Relaxed surfaces of TaS (P-6m2)

Miller indices refer to the conventional cell with roughly a = 3.3 Å, c = 3.3 Å. A slab's termination, or an adsorbate's site, needn't be the most stable one. Unless it was free, the lattice is the bulk crystal's, which may come from another functional.

A (0001) slab (5 S and 5 Ta atoms), relaxed in r2SCAN with the first 4 atoms held:
10
Lattice="3.2666 0 0 -1.6333 2.829 0 0 0 29.8375" pbc="T T F"
S 0 1.886 12.429
Ta 0 0 14.089
S 0 1.886 15.749
Ta 0 0 17.408
Ta 0 0 7.57
S 0 1.886 9.074
Ta 0 0 10.782
S 0 1.886 19.073
Ta 0 0 20.707
S 0 1.886 22.274
